Relaxed surfaces of ScAgMg2 (Fm-3m)

Miller indices refer to the conventional cell with roughly a = 6.9 Å. A slab's termination, or an adsorbate's site, needn't be the most stable one. Unless it was free, the lattice is the bulk crystal's, which may come from another functional.

A (100) slab (10 Ag, 20 Mg and 10 Sc atoms), relaxed in r2SCAN with the first 20 atoms held:
40
Lattice="4.8163 0 0 0 9.6325 0 0 0 31.9281" pbc="T T F"
Mg 2.408 0 12.558
Mg 0 2.408 12.558
Mg 2.408 4.816 12.558
Mg 0 7.224 12.558
Ag 0 0 14.261
Sc 2.408 2.408 14.261
Ag 0 4.816 14.261
Sc 2.408 7.224 14.261
Mg 2.408 0 15.964
Mg 0 2.408 15.964
Mg 2.408 4.816 15.964
Mg 0 7.224 15.964
Sc 0 0 17.667
Ag 2.408 2.408 17.667
Sc 0 4.816 17.667
Ag 2.408 7.224 17.667
Mg 2.408 0 19.37
Mg 0 2.408 19.37
Mg 2.408 4.816 19.37
Mg 0 7.224 19.37
Mg 0 8.874 7.341
Ag 0 5.658 7.754
Sc 2.408 7.146 8.486
Mg 2.408 4.104 8.663
Mg 2.408 0.587 8.814
Mg 0 2.345 9.369
Sc 0 8.934 10.273
Sc 0 5.329 10.387
Ag 2.408 2.44 11.009
Ag 2.408 7.221 11.186
Ag 0 0.001 20.745
Ag 0 4.847 20.918
Sc 2.408 7.739 21.545
Sc 2.408 1.704 21.657
Mg 2.408 4.75 22.557
Mg 0 2.988 23.113
Mg 0 6.506 23.265
Sc 0 9.549 23.445
Ag 2.408 8.059 24.178
Mg 2.408 1.644 24.588

A (100) slab (5 Ag, 10 Mg and 5 Sc atoms), relaxed in r2SCAN with the first 8 atoms held:
20
Lattice="4.8163 0 0 0 4.8163 0 0 0 30.2253" pbc="T T F"
Sc 0 0 12.558
Ag 2.408 2.408 12.558
Mg 2.408 0 14.261
Mg 0 2.408 14.261
Ag 0 0 15.964
Sc 2.408 2.408 15.964
Mg 2.408 0 17.667
Mg 0 2.408 17.667
Mg 2.408 0 7.384
Mg 0 2.408 7.384
Ag 0 0 9.209
Sc 2.408 2.408 9.192
Mg 2.408 0 10.869
Mg 0 2.408 10.869
Ag 2.408 2.408 19.339
Sc 0 0 19.383
Mg 2.408 0 21.101
Mg 0 2.408 21.101
Ag 0 0 22.481
Sc 2.408 2.408 22.951

A (311) slab (14 Ag, 28 Mg and 14 Sc atoms), relaxed in r2SCAN with the first 22 atoms held:
56
Lattice="8.342 0 0 2.7807 9.2224 0 0 0 29.2756" pbc="T T F"
Mg 6.952 2.934 12.071
Mg 8.342 7.546 12.071
Ag 4.171 3.773 12.584
Ag 5.561 8.384 12.584
Mg 0 0 13.098
Mg 1.39 4.611 13.098
Sc 5.561 0.838 13.611
Sc 6.952 5.45 13.611
Mg 2.781 1.677 14.124
Mg 4.171 6.288 14.124
Ag 8.342 2.515 14.638
Ag 9.732 7.126 14.638
Mg 5.561 3.354 15.151
Mg 6.952 7.965 15.151
Sc 2.781 4.192 15.665
Sc 4.171 8.803 15.665
Mg 6.952 0.419 16.178
Mg 8.342 5.03 16.178
Ag 4.171 1.258 16.691
Ag 5.561 5.869 16.691
Mg 1.39 2.096 17.205
Mg 2.781 6.707 17.205
Sc 4.994 8.596 7.207
Mg 5.284 1.009 7.808
Mg 6.945 5.346 8.054
Mg 9.856 7.589 8.531
Mg 1.978 4.427 8.596
Ag 2.712 1.628 8.78
Mg 7.916 2.331 8.824
Ag 4.269 6.383 8.764
Sc 6.858 8.037 9.437
Sc 4.828 3.579 9.601
Mg 3.965 8.891 10.143
Ag 6.794 0.395 10.645
Ag 8.293 5.056 10.637
Mg 5.64 5.962 11.143
Sc 2.689 6.222 11.098
Mg 4.162 1.171 11.161
Sc 1.594 2.548 11.163
Sc 6.748 2.483 18.112
Mg 4.18 3.859 18.114
Mg 5.483 8.291 18.133
Sc 8.434 8.031 18.178
Ag 1.548 4.635 18.631
Ag 2.83 9.197 18.639
Mg 7.158 5.362 19.133
Sc 3.514 1.451 19.675
Sc 4.264 6.216 19.839
Mg 8.768 2.7 20.452
Ag 5.63 3.402 20.495
Ag 6.853 7.87 20.512
Mg 6.364 0.604 20.68
Mg 9.609 6.664 20.745
Mg 4.178 8.906 21.221
Mg 3.058 4.021 21.468
Sc 6.129 5.657 22.069

A (110) slab (6 Ag, 12 Mg and 6 Sc atoms), relaxed in r2SCAN with the first 8 atoms held:
24
Lattice="4.8163 0 0 0 6.8112 0 0 0 26.9407" pbc="T T F"
Sc 0 0 12.266
Mg 2.408 1.703 12.266
Ag 0 3.406 12.266
Mg 2.408 5.108 12.266
Ag 2.408 0 14.674
Mg 0 1.703 14.674
Sc 2.408 3.406 14.674
Mg 0 5.108 14.674
Mg 2.408 1.786 7.162
Mg 2.408 5.026 7.162
Sc 0 0 7.491
Ag 0 3.406 7.748
Sc 2.408 3.406 9.67
Ag 2.408 0 9.911
Mg 0 1.666 9.913
Mg 0 5.145 9.913
Mg 2.408 1.74 17.028
Ag 0 3.406 17.03
Mg 2.408 5.071 17.028
Sc 0 0 17.271
Ag 2.408 0 19.192
Sc 2.408 3.406 19.45
Mg 0 1.62 19.779
Mg 0 5.191 19.779

A (331) slab (14 Ag, 28 Mg and 14 Sc atoms), relaxed in r2SCAN with the first 20 atoms held:
56
Lattice="9.6325 0 0 2.4081 10.4968 0 0 0 25.4476" pbc="T T F"
Mg 2.408 6.077 10.966
Mg 7.224 6.077 10.966
Ag 4.816 4.42 11.357
Ag 9.633 4.42 11.357
Mg 2.408 2.762 11.747
Mg 7.224 2.762 11.747
Sc 4.816 1.105 12.138
Sc 9.633 1.105 12.138
Mg 4.816 9.944 12.528
Mg 9.633 9.944 12.528
Ag 2.408 8.287 12.919
Ag 7.224 8.287 12.919
Mg 4.816 6.63 13.31
Mg 9.633 6.63 13.31
Sc 2.408 4.972 13.7
Sc 7.224 4.972 13.7
Mg 4.816 3.315 14.091
Mg 9.633 3.315 14.091
Ag 2.408 1.657 14.482
Ag 7.224 1.657 14.482
Mg 9.851 7.049 6.901
Sc 8.176 9.811 7.535
Sc 11.146 9.898 7.536
Sc 7.048 2.16 7.767
Mg 4.841 9.193 7.886
Ag 2.722 7.221 8.417
Ag 7.06 7.281 8.428
Mg 8.536 4.819 8.605
Mg 5.129 5.101 8.592
Sc 1.958 4.346 8.732
Mg 9.703 1.974 9.248
Mg 4.356 2.069 9.176
Sc 9.683 7.609 9.705
Ag 7.196 0.387 9.938
Ag 2.315 0.466 10.06
Mg 2.417 9.358 10.332
Mg 7.188 9.369 10.331
Sc 4.803 7.621 10.407
Mg 4.928 0.093 14.773
Mg 11.844 10.428 14.758
Sc 9.444 8.705 15.373
Mg 2.479 7.273 15.588
Ag 4.734 5.358 15.844
Ag 9.517 5.594 15.823
Sc 4.846 9.435 15.828
Mg 7.012 6.972 16.084
Mg 7.213 3.739 16.524
Sc 0.681 1.913 16.821
Sc 4.074 2.075 16.861
Mg 2.246 4.581 16.949
Mg 7.23 0.655 17.242
Ag 2.357 9.458 17.347
Ag 7.297 9.502 17.327
Mg 4.419 7.232 17.896
Mg 9.856 7.55 17.943
Mg 4.819 10.362 18.611
